Relaxed point defects in AgAu2O15Sc6Ga3 (Cmc21)

Each is one defect in a periodic cell, named by the atoms that it adds and removes. Nearby atoms may have rearranged, and its site needn't be the most stable one. Unless it was free, the lattice is the bulk crystal's, which may come from another functional.

Sc in place of one O atom (Ag6Au12Ga18O89Sc37, charge +1), loosely relaxed in r2SCAN:
162
Lattice="-9.7895 0 0 -4.8947 -8.4784 0 0 0 23.925" pbc="T T T"
Au -11.487 -8.468 0.009
Ag -9.689 -5.664 0.012
Au -3.297 -5.653 -0.001
Au -6.586 -5.639 0
Au -8.184 -2.823 0.014
Ag -4.806 -2.85 -0.002
Au -1.694 -2.812 0.01
Ag -9.69 -0.013 0.007
Au -3.285 0.001 0.006
O -8.22 -8.408 2.043
O -6.658 -5.687 2.041
O -3.325 -5.584 2.041
O -1.757 -2.869 2.048
O -6.662 -0.039 2.049
O -9.786 -5.692 2.109
O -4.897 -2.874 2.099
O -8.219 -2.755 2.054
O -9.783 -0.044 2.104
Sc -11.473 -6.59 2.942
Sc -4.962 -6.609 2.925
Sc -9.851 -3.784 2.947
Sc -6.581 -3.767 2.94
Sc -4.961 -0.957 2.919
Sc -1.683 -0.938 2.928
Sc -3.342 -3.768 3.246
Sc -8.24 -6.584 3.254
Sc -8.237 -0.935 3.261
O -6.511 -7.584 4.05
O -3.327 -1.766 4.046
O -9.954 -7.618 4.061
O -13.118 -7.41 4.069
O -11.401 -4.765 4.066
O -5.065 -4.793 4.07
O -8.212 -4.587 4.082
O -9.953 -1.961 4.065
O -6.499 -1.941 4.074
O -8.249 -6.591 5.718
O -3.346 -3.77 5.712
O -8.241 -0.932 5.729
Ga -13.126 -7.535 5.998
Ga -9.858 -7.539 5.996
Ga -6.634 -7.543 5.973
Ga -11.511 -4.714 5.999
Ga -8.237 -4.724 6.026
Ga -4.964 -4.725 5.996
Ga -9.863 -1.895 5.992
Ga -6.609 -1.885 5.991
Ga -3.333 -1.884 5.959
O -11.486 -6.602 6.191
O -4.996 -6.622 6.227
O -9.876 -3.788 6.223
O -6.597 -3.785 6.238
O -4.965 -0.94 6.225
O -1.703 -0.939 6.164
O -6.796 -7.471 7.938
O -4.805 -4.688 7.949
O -3.316 -2.023 7.9
O -9.763 -1.838 7.927
O -6.743 -1.802 7.919
O -13.12 -7.608 7.965
O -9.739 -7.445 7.974
O -8.264 -4.864 7.995
O -11.655 -4.671 7.965
Sc -5.076 -6.657 8.668
Sc -11.442 -6.625 8.748
Sc -4.975 -0.958 8.75
Sc -9.879 -3.775 8.79
Sc -6.597 -3.755 8.767
Sc -1.705 -0.931 8.771
Sc -3.361 -3.679 9.091
Sc -8.253 -0.935 9.141
Sc -8.279 -6.573 9.319
O -5.074 -8.441 9.838
O -5.061 -2.766 9.828
O -11.404 -8.45 9.907
O -6.449 -5.584 9.856
O -8.238 -2.911 9.915
O -1.633 -2.756 9.929
O -3.348 -0.193 9.901
O -10.127 -5.543 10.01
Au -3.495 -5.815 11.058
Au -11.352 -8.419 11.936
Ag -4.996 -8.434 11.93
Au -6.1 -5.491 11.882
Au -8.174 -2.863 11.944
Ag -5.017 -2.756 11.931
Au -3.258 -0.356 11.944
Sc -10.791 -5.446 11.977
Au -11.369 -2.767 11.96
Ag -8.472 -6.299 12.221
O -6.36 -5.672 13.933
O -12.868 -5.572 13.936
O -8.082 -8.47 13.98
O -4.908 -8.459 14.021
O -9.964 -5.598 13.957
O -11.332 -2.851 13.983
O -4.914 -2.792 14.023
O -8.089 -2.739 13.972
O -6.436 -0.018 13.957
Sc -13.004 -7.48 14.799
Sc -8.12 -4.672 14.819
Sc -4.774 -4.696 14.878
Sc -3.232 -1.877 14.866
Sc -9.763 -7.52 15.026
Sc -9.732 -1.841 15.027
Sc -6.442 -7.527 15.144
Sc -11.405 -4.716 15.232
Sc -6.468 -1.888 15.162
O -8.144 -6.487 15.918
O -11.43 -6.685 16.01
O -4.74 -6.556 15.973
O -6.535 -3.857 15.961
O -9.628 -3.762 15.979
O -3.273 -3.665 16.005
O -1.644 -0.999 15.991
O -4.771 -0.913 15.988
O -8.126 -0.832 15.975
O -6.476 -7.512 17.696
O -11.371 -4.699 17.704
O -6.473 -1.883 17.711
O -9.727 -7.512 17.872
Ga -8.104 -6.583 17.922
Ga -4.84 -6.566 17.918
Ga -6.482 -3.771 17.911
Ga -3.219 -3.752 17.946
Ga -9.74 -3.746 17.935
O -9.742 -1.863 17.865
Ga -8.105 -0.931 17.925
Ga -4.854 -0.919 17.943
Ga -1.585 -0.923 17.942
Ga -11.369 -6.59 17.957
O -4.848 -4.689 17.969
O -8.119 -4.71 18.143
O -13.01 -7.525 18.171
O -3.224 -1.864 18.16
O -8.078 -6.68 19.879
O -4.957 -6.571 19.875
O -11.325 -6.512 19.89
O -3.159 -3.842 19.885
O -9.846 -3.726 19.877
O -6.46 -3.681 19.875
O -8.08 -1.03 19.875
O -4.957 -0.892 19.882
O -1.538 -0.86 19.881
Sc -13.036 -7.536 20.7
Sc -8.137 -4.708 20.704
Sc -3.243 -1.877 20.709
Sc -9.753 -7.509 20.941
Sc -4.864 -4.683 20.879
Sc -9.752 -1.857 20.932
Sc -6.476 -7.528 21.016
Sc -11.375 -4.703 21.031
Sc -6.484 -1.883 21.014
O -14.582 -8.453 21.842
O -9.686 -5.623 21.846
O -4.796 -2.807 21.828
O -11.431 -8.421 21.903
O -13.05 -5.697 21.891
O -6.524 -5.588 21.892
O -8.148 -2.873 21.907
O -1.635 -2.762 21.905
O -3.248 -0.05 21.901

Sc in place of one O atom (Ag6Au12Ga18O89Sc37, charge +3), loosely relaxed in r2SCAN:
162
Lattice="-9.7895 0 0 -4.8947 -8.4784 0 0 0 23.925" pbc="T T T"
Au -6.557 -5.51 0.011
Au -13.034 -5.79 0.082
Sc -8.335 -0.704 0.949
O -6.504 -5.567 2.043
O -4.988 -2.769 2.034
O -1.635 -2.717 2.01
O -8.205 -2.557 1.987
O -3.297 -0.028 2.016
O -11.658 -8.442 2.115
O -13.094 -5.769 2.133
O -9.906 -5.611 2.071
O -14.557 -8.446 2.223
Sc -8.214 -6.547 2.904
Sc -3.312 -3.73 2.857
Sc -9.852 -3.734 3.044
Sc -6.522 -3.715 3.138
Sc -4.91 -0.942 3.088
Sc -4.984 -6.507 3.24
Sc -1.695 -0.922 3.221
Sc -11.4 -6.494 3.25
Sc -8.205 -0.918 3.703
O -9.738 -7.522 4.001
O -6.67 -7.465 4.007
O -8.209 -4.689 3.981
O -11.518 -4.559 4.012
O -4.856 -4.596 4.024
O -3.326 -1.934 4.021
O -9.878 -1.93 4.094
O -6.498 -1.862 4.089
O -11.41 -6.525 5.695
O -4.964 -6.545 5.738
O -6.557 -3.756 5.835
O -1.676 -0.908 5.786
Ga -13.076 -7.499 5.89
O -9.823 -3.765 5.944
O -8.202 -1.025 5.864
O -4.922 -0.918 5.913
Ga -9.82 -7.515 6.006
Ga -6.571 -7.506 6.016
Ga -11.457 -4.667 6.012
Ga -8.191 -4.674 6.004
Ga -4.928 -4.678 6.017
Ga -3.299 -1.851 6.02
O -8.198 -6.554 6.126
Ga -9.881 -1.903 6.11
Ga -6.515 -1.897 6.11
O -3.302 -3.73 6.172
O -13.066 -7.497 7.824
O -9.892 -7.552 7.922
O -6.496 -7.561 7.921
O -11.407 -4.738 7.931
O -4.997 -4.739 7.928
O -8.154 -4.606 7.945
O -3.255 -1.768 7.947
O -9.858 -1.863 7.977
O -6.55 -1.879 7.977
Sc -8.196 -6.559 8.807
Sc -3.3 -3.741 8.816
Sc -11.437 -6.566 9.015
Sc -4.917 -6.587 8.991
Sc -9.813 -3.777 9.028
Sc -8.195 -0.902 8.954
Sc -4.911 -0.924 9.037
Sc -6.545 -3.759 9.081
Sc -1.655 -0.906 9.093
O -4.877 -8.446 9.92
O -9.775 -5.661 9.882
O -6.584 -5.68 9.944
O -3.295 -5.607 9.925
O -4.87 -2.822 9.886
O -1.696 -2.842 9.949
O -11.479 -8.462 9.966
O -8.195 -8.393 9.954
O -8.196 -2.776 9.976
Au -11.403 -8.449 12.001
Au -8.179 -8.433 11.991
Ag -9.75 -5.718 11.979
Au -6.506 -5.649 11.98
Au -3.289 -5.631 11.97
Ag -4.845 -2.894 11.982
Au -11.406 -2.815 11.985
Au -8.187 -2.799 12.006
Ag -9.758 -0.039 12.009
O -11.328 -8.457 14.022
O -8.179 -8.458 14.016
O -6.434 -5.632 14.007
O -3.283 -5.636 14.002
O -11.326 -2.804 14.012
O -8.182 -2.803 14.026
O -9.758 -5.732 14.067
O -4.864 -2.904 14.068
O -9.754 -0.084 14.087
Sc -13.03 -7.555 14.93
Sc -6.478 -7.556 14.922
Sc -11.377 -4.731 14.917
Sc -8.137 -4.73 14.905
Sc -6.481 -1.905 14.921
Sc -3.24 -1.906 14.91
Sc -9.758 -7.53 15.199
Sc -4.858 -4.708 15.191
Sc -9.755 -1.88 15.213
O -4.859 -6.688 16.027
O -11.481 -6.562 16.028
O -8.022 -6.556 16.024
O -9.75 -3.871 16.028
O -6.589 -3.741 16.031
O -3.133 -3.733 16.027
O -4.856 -1.044 16.031
O -8.019 -0.913 16.038
O -1.7 -0.913 16.035
O -9.747 -7.536 17.751
O -4.851 -4.721 17.754
O -9.746 -1.887 17.753
Ga -8.101 -6.609 17.936
Ga -9.757 -3.779 17.947
Ga -6.488 -3.784 17.947
Ga -4.849 -0.952 17.943
Ga -11.39 -6.606 17.957
Ga -4.846 -6.604 17.959
Ga -3.216 -3.788 17.957
Ga -8.112 -0.952 17.965
Ga -1.593 -0.954 17.957
O -13.017 -7.551 18.14
O -6.468 -7.55 18.143
O -11.378 -4.728 18.134
O -8.125 -4.726 18.177
O -6.482 -1.899 18.169
O -3.219 -1.905 18.174
O -11.32 -6.654 19.925
O -8.164 -6.683 19.903
O -4.846 -6.513 19.948
O -3.297 -3.858 19.929
O -6.387 -3.845 19.906
O -9.769 -3.665 19.909
O -8.19 -0.996 19.944
O -1.497 -0.993 19.931
O -4.847 -0.839 19.899
Sc -8.134 -4.74 20.698
Sc -6.451 -1.912 20.725
Sc -3.235 -1.913 20.747
Sc -13.019 -7.552 20.816
Sc -6.465 -7.56 20.773
Sc -11.369 -4.731 20.798
Sc -9.731 -7.522 21.003
Sc -4.85 -4.708 21.071
Sc -9.753 -1.892 21.051
O -9.731 -5.595 21.849
O -4.856 -2.761 21.847
O -6.561 -5.673 21.929
O -8.048 -2.926 21.872
O -1.653 -2.865 21.912
O -3.18 -0.056 21.917
O -6.48 -0.032 21.923
O -14.599 -8.465 21.958
O -12.963 -5.711 21.986
Au -11.049 -8.234 23.913
Ag -5.576 -7.978 23.881
Ag -9.843 -5.544 23.91
Au -8.087 -3.069 23.86
Ag -4.926 -2.755 23.896
Au -1.642 -2.775 23.915
Au -3.327 -0.095 23.919

Sc in place of one O atom (Ag6Au12Ga18O89Sc37, charge +5), loosely relaxed in r2SCAN:
162
Lattice="-9.7895 0 0 -4.8947 -8.4784 0 0 0 23.925" pbc="T T T"
Au -1.644 -2.845 0.092
Au -11.8 -8.296 0.158
O -6.555 -5.627 1.949
O -9.517 -5.458 1.945
O -8.18 -3.178 1.931
O -7.904 -8.464 1.977
O -3.362 -5.444 1.974
O -4.772 -3.032 2.012
O -0.207 -0.013 2.002
Sc -11.286 -6.22 2.248
O -11.367 -2.853 2.199
Sc -8.418 -1.246 2.247
O -12.292 -7.977 2.347
Sc -4.64 -1.084 2.435
Sc -4.984 -6.547 2.712
Sc -8.138 -6.609 3.022
Sc -6.474 -3.769 3.031
Sc -9.731 -3.813 3.216
Sc -3.255 -3.783 3.23
Sc -1.584 -0.931 3.229
O -9.937 -7.628 3.44
O -6.53 -1.705 3.437
O -6.454 -7.427 4.026
O -11.377 -4.962 3.951
O -4.935 -4.842 4.026
O -9.546 -1.818 3.956
O -3.404 -1.78 3.964
O -8.054 -4.76 4.072
Sc -11.496 -8.435 4.226
O -3.226 -3.763 5.733
O -1.604 -0.974 5.742
O -11.455 -6.838 5.811
O -8.266 -6.691 5.811
O -9.804 -3.773 5.832
O -6.486 -3.63 5.808
O -7.964 -0.795 5.809
O -5.099 -0.826 5.796
Ga -6.487 -7.531 5.943
O -4.712 -6.706 5.884
Ga -11.416 -4.809 5.906
Ga -4.873 -4.753 5.944
Ga -9.7 -1.857 5.907
Ga -3.326 -1.839 5.899
Ga -8.125 -4.728 5.963
Ga -9.768 -7.533 6.405
Ga -6.519 -1.907 6.405
Ga -13.046 -7.546 6.553
O -11.431 -4.864 7.827
O -9.652 -1.818 7.827
O -3.356 -1.82 7.807
O -6.512 -7.495 7.86
O -4.911 -4.758 7.86
O -8.079 -4.743 7.856
O -9.831 -7.565 8.193
O -6.543 -1.833 8.194
O -12.975 -7.573 8.311
Sc -9.779 -3.788 8.818
Sc -3.258 -3.774 8.857
Sc -1.604 -0.945 8.853
Sc -8.127 -6.583 9.082
Sc -4.912 -6.598 9.134
Sc -6.5 -3.798 9.082
Sc -4.844 -0.977 9.272
Sc -11.39 -6.554 9.35
Sc -8.183 -0.982 9.354
O -11.4 -2.838 9.792
O -9.713 -5.548 9.928
O -4.821 -2.915 9.918
O -0.113 -0.029 9.947
O -6.52 -5.654 10.001
O -3.297 -5.54 9.988
O -8.214 -2.951 9.969
O -3.143 -0.018 9.962
O -6.486 -0.023 10.134
Au -11.392 -2.818 11.907
Au -8.142 -8.47 12.019
Ag -9.719 -5.622 12.039
Au -3.307 -5.603 12.035
Au -8.219 -2.866 12.023
Ag -4.849 -2.942 12.031
Ag -0.114 -0.087 12.047
Au -11.368 -8.457 12.142
Au -6.491 -5.63 12.051
O -11.381 -2.801 13.941
O -8.226 -8.44 14.022
O -6.477 -5.62 14.044
O -3.334 -5.635 14.035
O -8.214 -2.796 14.023
O -11.369 -8.44 14.118
O -9.792 -5.73 14.093
O -4.917 -2.9 14.093
O -9.8 -0.062 14.098
Sc -11.418 -4.718 14.935
Sc -3.286 -1.898 14.934
Sc -6.527 -7.551 14.971
Sc -13.083 -7.547 15.006
Sc -8.186 -4.721 14.968
Sc -6.521 -1.898 15.004
Sc -9.805 -1.868 15.226
Sc -9.802 -7.518 15.285
Sc -4.901 -4.69 15.261
O -4.92 -6.678 16.042
O -11.528 -6.524 16.048
O -8.058 -6.544 16.05
O -9.807 -3.85 16.029
O -6.643 -3.74 16.044
O -3.155 -3.717 16.029
O -4.879 -1.036 16.039
O -8.091 -0.914 16.04
O -1.744 -0.912 16.03
O -9.803 -7.53 17.723
O -4.894 -4.695 17.729
O -9.799 -1.871 17.744
Ga -11.436 -6.596 17.983
Ga -8.163 -6.598 17.968
Ga -4.898 -6.588 17.963
Ga -9.806 -3.756 17.961
Ga -6.536 -3.76 17.966
Ga -3.258 -3.762 17.966
Ga -1.651 -0.951 17.968
Ga -8.163 -0.944 17.985
Ga -4.904 -0.934 17.982
O -13.065 -7.541 18.11
O -6.529 -1.877 18.097
O -6.526 -7.544 18.165
O -11.422 -4.716 18.169
O -8.175 -4.707 18.175
O -3.285 -1.881 18.154
O -11.366 -6.673 19.939
O -8.27 -6.667 19.902
O -4.888 -6.475 19.901
O -6.451 -3.788 19.904
O -3.346 -3.809 19.92
O -9.817 -3.624 19.912
O -8.219 -0.98 19.942
O -1.572 -1.016 19.923
O -4.932 -0.815 19.943
Sc -6.53 -7.544 20.704
Sc -8.192 -4.712 20.677
Sc -13.092 -7.535 20.781
Sc -11.422 -4.704 20.759
Sc -6.521 -1.887 20.808
Sc -3.293 -1.889 20.789
Sc -4.912 -4.685 21.009
Sc -9.808 -7.514 21.074
Sc -9.818 -1.865 21.06
O -4.922 -8.393 21.826
O -6.607 -5.682 21.843
O -9.792 -5.564 21.803
O -13.013 -5.673 21.893
O -8.107 -2.854 21.877
O -4.909 -2.761 21.853
O -3.223 -0.02 21.899
O -1.698 -2.854 21.983
O -6.593 -0.014 22.098
Ag -5.106 -8.383 23.847
Au -6.548 -5.656 23.831
Ag -9.574 -5.484 23.81
Au -8.101 -2.965 23.847
Au -3.301 -5.563 23.869
Ag -4.841 -2.934 23.872
Au -3.163 -0.004 23.883

Sc in place of one O atom (Ag6Au12Ga18O89Sc37, charge -1), loosely relaxed in r2SCAN:
162
Lattice="-9.7895 0 0 -4.8947 -8.4784 0 0 0 23.925" pbc="T T T"
Au -8.372 -8.294 0.003
Au -6.341 -5.766 0.044
Ag -4.803 -2.97 0.006
Ag -9 -5.194 0.095
Au -11.506 -3.076 0.079
Au -8.29 -2.614 0.064
Sc -12.951 -8.352 0.656
Au -3.336 -5.476 0.858
O -14.36 -8.422 2.141
O -8.24 -8.357 2.059
O -6.525 -5.73 2.096
O -11.423 -2.923 2.12
O -4.834 -2.764 2.106
O -8.207 -2.732 2.138
O -6.715 -0.197 2.135
O -9.594 -5.564 2.28
Sc -1.557 -0.897 2.714
Sc -11.285 -6.597 2.827
Sc -6.501 -3.751 2.866
Sc -4.914 -0.929 2.989
Sc -4.895 -6.599 3.142
Sc -9.767 -3.77 3.218
Sc -8.134 -6.572 3.283
Sc -3.263 -3.635 3.266
Sc -8.135 -0.935 3.485
O -6.438 -7.659 4.04
O -11.477 -4.837 4.024
O -4.929 -4.689 4.036
O -3.193 -1.712 4.043
O -9.903 -7.56 4.069
O -12.913 -7.343 4.088
O -7.969 -4.579 4.121
O -6.415 -1.995 4.135
O -9.941 -1.813 4.09
O -8.145 -6.588 5.735
O -9.788 -3.774 5.816
O -3.252 -3.712 5.76
O -8.147 -0.914 5.767
O -4.892 -6.573 5.934
Ga -13.029 -7.484 6.006
Ga -9.774 -7.523 6.003
Ga -6.51 -7.52 5.991
Ga -11.427 -4.694 5.978
Ga -8.128 -4.693 6.023
Ga -4.868 -4.691 5.99
Ga -9.797 -1.877 6.012
Ga -6.494 -1.875 6.031
Ga -3.241 -1.832 5.98
O -4.874 -0.918 6.1
O -11.387 -6.564 6.286
O -6.484 -3.76 6.303
O -1.617 -0.908 6.286
O -13.101 -7.592 7.929
O -9.651 -7.512 7.942
O -6.56 -7.393 7.933
O -8.227 -4.759 7.934
O -4.752 -4.732 7.933
O -11.43 -4.561 7.92
O -3.282 -1.955 7.937
O -9.665 -1.927 7.925
O -6.588 -1.769 7.948
Sc -11.383 -6.556 8.736
Sc -1.605 -0.914 8.738
Sc -6.49 -3.747 8.75
Sc -4.87 -0.936 8.919
Sc -4.876 -6.585 8.986
Sc -9.776 -3.761 9.031
Sc -8.152 -6.571 9.103
Sc -3.251 -3.736 9.08
Sc -8.147 -0.918 9.094
O -11.37 -8.392 9.906
O -12.98 -5.687 9.921
O -9.849 -5.648 9.899
O -6.483 -5.558 9.937
O -8.094 -2.859 9.949
O -4.95 -2.811 9.867
O -1.592 -2.732 9.944
O -3.209 -0.043 9.924
O -0.06 -0.002 9.869
Au -11.393 -8.407 11.937
Au -13.062 -5.675 11.95
Ag -0.043 -0.054 11.95
Ag -9.794 -5.683 11.987
Au -6.514 -5.567 11.975
Au -8.17 -2.862 11.985
Ag -4.902 -2.843 11.964
Au -1.627 -2.749 11.977
Au -3.28 -0.043 11.961
O -11.421 -8.422 13.958
O -3.348 -5.666 13.966
O -6.541 -5.583 13.999
O -8.246 -2.859 14.007
O -4.861 -2.866 14.047
O -1.649 -2.761 13.998
O -9.772 -0.052 14.018
O -3.352 -0.033 13.984
O -9.752 -5.693 14.065
Sc -6.546 -7.548 14.814
Sc -11.431 -4.715 14.83
Sc -6.536 -1.898 14.829
Sc -13.089 -7.55 14.984
Sc -9.812 -7.524 15.134
Sc -8.197 -4.72 15.15
Sc -4.92 -4.692 15.137
Sc -9.817 -1.87 15.146
Sc -3.305 -1.895 15.127
O -8.067 -6.656 15.989
O -4.966 -6.664 15.972
O -11.498 -6.53 15.973
O -9.903 -3.816 15.991
O -3.183 -3.828 15.976
O -6.564 -3.669 15.991
O -5.009 -0.982 15.975
O -8.082 -0.948 15.975
O -1.671 -0.839 15.972
O -9.801 -7.532 17.721
O -8.184 -4.716 17.736
O -4.915 -4.704 17.718
O -9.818 -1.883 17.706
O -3.29 -1.887 17.708
O -13.073 -7.543 17.923
Ga -11.439 -6.593 17.917
Ga -4.92 -6.599 17.906
Ga -3.278 -3.773 17.937
Ga -8.174 -0.953 17.923
Ga -1.659 -0.958 17.939
Ga -4.913 -0.937 17.942
Ga -8.171 -6.603 17.957
Ga -9.811 -3.764 17.967
Ga -6.546 -3.77 17.967
O -6.546 -7.564 18.139
O -11.437 -4.711 18.116
O -6.533 -1.884 18.117
O -11.374 -6.674 19.837
O -4.91 -6.493 19.818
O -3.358 -3.696 19.848
O -8.291 -1.001 19.839
O -8.243 -6.556 19.87
O -6.563 -3.873 19.874
O -9.726 -3.687 19.876
O -1.674 -1.074 19.875
O -4.817 -0.89 19.862
Sc -6.521 -7.546 20.695
Sc -13.074 -7.523 20.836
Sc -11.459 -4.755 20.782
Sc -6.549 -1.86 20.76
Sc -9.86 -7.538 21.021
Sc -8.185 -4.723 20.96
Sc -4.874 -4.726 20.99
Sc -9.811 -1.87 21.006
Sc -3.309 -1.903 20.979
O -4.933 -8.402 21.75
O -13.037 -5.659 21.774
O -9.829 -5.592 21.824
O -6.642 -0.086 21.787
O -8.153 -8.448 21.896
O -6.509 -5.729 21.931
O -8.138 -2.807 21.945
O -4.969 -2.803 21.856
O -1.701 -2.943 21.95
Au -10.991 -6.886 23.785
Ag -0.861 -0.508 23.761

Sc in place of one O atom (Ag6Au12Ga18O89Sc37, charge -3), loosely relaxed in r2SCAN:
162
Lattice="-9.7895 0 0 -4.8947 -8.4784 0 0 0 23.925" pbc="T T T"
Ag -14.659 -8.45 0.013
Au -1.706 -2.858 0.006
Au -3.238 -0.009 0.014
O -8.251 -8.466 2.041
O -9.821 -5.717 2.047
O -6.682 -5.721 2.006
O -3.372 -5.615 2.017
O -1.786 -2.888 2.03
O -8.253 -2.791 1.997
O -6.679 -0.09 2.023
O -4.937 -2.889 2.06
O -9.833 -0.08 2.091
Sc -11.506 -6.632 2.867
Sc -5.004 -6.647 2.939
Sc -9.883 -3.813 2.866
Sc -6.609 -3.798 2.87
Sc -4.986 -0.998 2.981
Sc -1.722 -0.968 3.014
Sc -8.264 -6.63 3.2
Sc -3.384 -3.798 3.202
Sc -8.266 -0.967 3.205
O -9.989 -7.599 3.968
O -6.558 -7.576 3.981
O -13.129 -7.447 3.994
O -11.434 -4.8 3.994
O -5.104 -4.795 4.005
O -8.245 -4.629 3.993
O -9.936 -2.034 3.987
O -6.58 -1.998 3.99
O -3.364 -1.865 3.971
O -8.273 -6.653 5.609
O -3.397 -3.792 5.65
O -8.278 -0.958 5.63
O -1.763 -0.968 5.791
Ga -13.178 -7.569 5.945
Ga -9.877 -7.598 5.931
Ga -11.559 -4.783 5.896
Ga -8.236 -4.766 5.896
Ga -9.92 -1.893 5.909
Ga -6.628 -1.89 5.924
O -4.973 -0.985 5.874
Ga -6.678 -7.595 6.005
O -5.047 -6.662 6.016
Ga -5.01 -4.765 5.951
Ga -3.359 -1.919 5.973
O -11.508 -6.685 6.062
O -9.898 -3.819 6.135
O -6.624 -3.78 6.128
O -8.226 -4.993 7.786
O -11.756 -4.791 7.772
O -9.909 -1.765 7.78
O -6.684 -1.724 7.801
O -13.184 -7.603 7.87
O -9.787 -7.562 7.862
O -6.807 -7.597 7.912
O -4.887 -4.79 7.865
O -3.339 -1.925 7.883
Sc -9.843 -3.783 8.409
Sc -11.482 -6.682 8.635
Sc -6.651 -3.762 8.74
Sc -5.127 -6.728 8.77
Sc -3.461 -3.724 8.949
Sc -5.025 -0.994 8.918
Sc -8.29 -0.988 9.029
Sc -8.322 -6.6 9.143
Sc -1.71 -1.058 9.173
O -8.311 -2.941 9.519
O -11.36 -3.097 9.611
O -5.029 -8.476 9.739
O -10.104 -5.556 9.728
O -5.139 -2.817 9.719
O -11.477 -8.444 9.897
O -6.588 -5.632 9.851
O -3.428 -0.078 9.961
Au -3.607 -5.594 11.08
Sc -11.006 -4.325 11.145
Au -6.378 -5.581 11.907
Au -11.35 -8.336 11.968
Ag -14.225 -8.025 11.998
Ag -3.795 -3.048 12.009
Au -3.339 -0.179 12.029
Ag -9.094 -6.177 12.129
Au -8.69 -3.506 12.103
Au -1.156 -1.776 12.062
O -11.266 -8.402 14.02
O -6.361 -5.619 13.964
O -8.158 -8.424 14.076
O -12.978 -5.585 14.101
O -4.816 -2.829 14.082
O -9.791 -5.737 14.234
O -8.091 -2.682 14.232
O -9.721 -0.037 14.201
O -11.256 -2.825 14.326
Sc -12.985 -7.476 14.915
Sc -8.106 -4.645 14.87
Sc -6.427 -7.519 14.961
Sc -6.418 -1.862 14.965
Sc -3.168 -1.897 14.958
Sc -11.362 -4.703 15.072
Sc -4.775 -4.669 15.056
Sc -9.716 -7.482 15.285
Sc -9.689 -1.857 15.27
O -11.474 -6.585 16.144
O -4.836 -6.613 16.083
O -7.952 -6.499 16.075
O -9.632 -3.888 16.147
O -6.503 -3.755 16.07
O -3.176 -3.703 16.135
O -4.805 -1.013 16.105
O -7.927 -0.802 16.124
O -1.698 -0.812 16.123
O -9.697 -7.496 17.792
O -9.717 -1.845 17.775
O -4.825 -4.688 17.944
Ga -11.354 -6.583 18.022
Ga -8.065 -6.562 17.974
Ga -4.825 -6.554 17.975
Ga -6.447 -3.756 17.958
Ga -3.204 -3.753 18.018
Ga -9.707 -3.741 18.007
Ga -8.075 -0.906 17.988
Ga -4.818 -0.913 17.987
Ga -1.566 -0.911 17.999
O -6.441 -7.504 18.243
O -11.348 -4.691 18.196
O -6.443 -1.875 18.225
O -13.003 -7.502 18.281
O -8.072 -4.692 18.282
O -3.194 -1.866 18.256
O -8.185 -6.654 19.946
O -9.738 -3.612 19.944
O -8.184 -0.994 19.941
O -4.832 -0.78 19.944
O -11.255 -6.63 19.96
O -4.836 -6.457 19.972
O -6.372 -3.795 19.958
O -3.258 -3.808 19.974
O -1.466 -0.983 19.95
Sc -8.101 -4.698 20.731
Sc -13.01 -7.524 20.761
Sc -6.446 -7.521 20.771
Sc -11.338 -4.695 20.802
Sc -6.446 -1.873 20.759
Sc -3.211 -1.866 20.765
Sc -9.72 -7.503 21.119
Sc -4.835 -4.673 21.089
Sc -9.723 -1.846 21.115
O -14.614 -8.384 21.873
O -12.921 -5.675 21.916
O -6.538 -5.666 21.901
O -9.71 -5.547 21.857
O -11.421 -2.836 21.922
O -8.026 -2.849 21.899
O -4.823 -2.719 21.857
O -6.534 -0.02 21.911
O -3.129 -0.023 21.926
Au -13.04 -5.654 23.922
Au -6.606 -5.689 23.908
Ag -9.734 -5.607 23.91
Au -8.137 -2.822 23.903
Ag -4.844 -2.771 23.917
Au -6.605 -0.051 23.921
